Relaxed point defects in RhAgS2 (R3m)

Each is one defect in a periodic cell, named by the atoms that it adds and removes. Nearby atoms may have rearranged, and its site needn't be the most stable one. Unless it was free, the lattice is the bulk crystal's, which may come from another functional.

One Ag vacancy (Ag15Rh16S32), relaxed in r2SCAN:
63
Lattice="7.0918 -4.0944 -6.6718 0 8.1889 -6.6718 7.0918 4.0944 6.6718" pbc="T T T"
S 7.092 -2.046 -7.899
S 1.774 7.164 -7.899
S 12.409 7.164 -7.899
S 5.344 1.056 -7.847
S 8.839 1.056 -7.847
S 3.586 4.1 -7.847
S 7.092 4.094 -7.798
S 10.597 4.1 -7.847
S 5.334 7.127 -7.847
S 8.85 7.127 -7.847
Rh 7.092 2.068 -6.611
Rh 5.337 5.108 -6.611
Rh 8.847 5.108 -6.611
S 7.092 -0.086 -5.391
S 5.279 3.048 -5.369
S 8.905 3.048 -5.369
S 3.471 6.185 -5.391
S 7.092 6.188 -5.369
S 10.712 6.185 -5.391
Ag 7.092 1.968 -3.682
Ag 5.25 5.158 -3.682
Ag 8.933 5.158 -3.682
Ag 3.155 1.822 -3.642
Ag 11.028 1.822 -3.642
Ag 7.092 8.64 -3.642
Ag 5.558 -1.475 -3.543
Ag 8.625 -1.475 -3.543
Ag 1.502 5.551 -3.543
Ag 12.682 5.551 -3.543
Ag 3.035 8.207 -3.543
Ag 11.148 8.207 -3.543
S 3.523 2.034 -1.266
S 7.092 2.018 -1.287
S 10.661 2.034 -1.266
S 5.293 5.133 -1.287
S 8.89 5.133 -1.287
S 7.092 8.216 -1.266
Rh 3.541 0.007 -0.052
Rh 10.642 0.007 -0.052
Rh 1.777 3.063 -0.052
Rh 5.317 3.07 -0.137
Rh 8.867 3.07 -0.137
Rh 12.406 3.063 -0.052
Rh 7.092 6.144 -0.137
Rh 5.328 9.213 -0.052
Rh 8.856 9.213 -0.052
Rh 7.092 0.01 -0.033
Rh 3.555 6.136 -0.033
Rh 10.629 6.136 -0.033
S 7.092 4.094 1.096
S 1.758 1.015 1.169
S 12.426 1.015 1.169
S 5.31 1.068 1.194
S 8.874 1.068 1.194
S 3.579 4.064 1.194
S 10.604 4.064 1.194
S 5.361 7.151 1.194
S 8.822 7.151 1.194
S 7.092 10.254 1.169
Ag 5.477 3.162 3.023
Ag 8.706 3.162 3.023
Ag 7.092 5.959 3.023
Rh 7.092 4.094 6.634
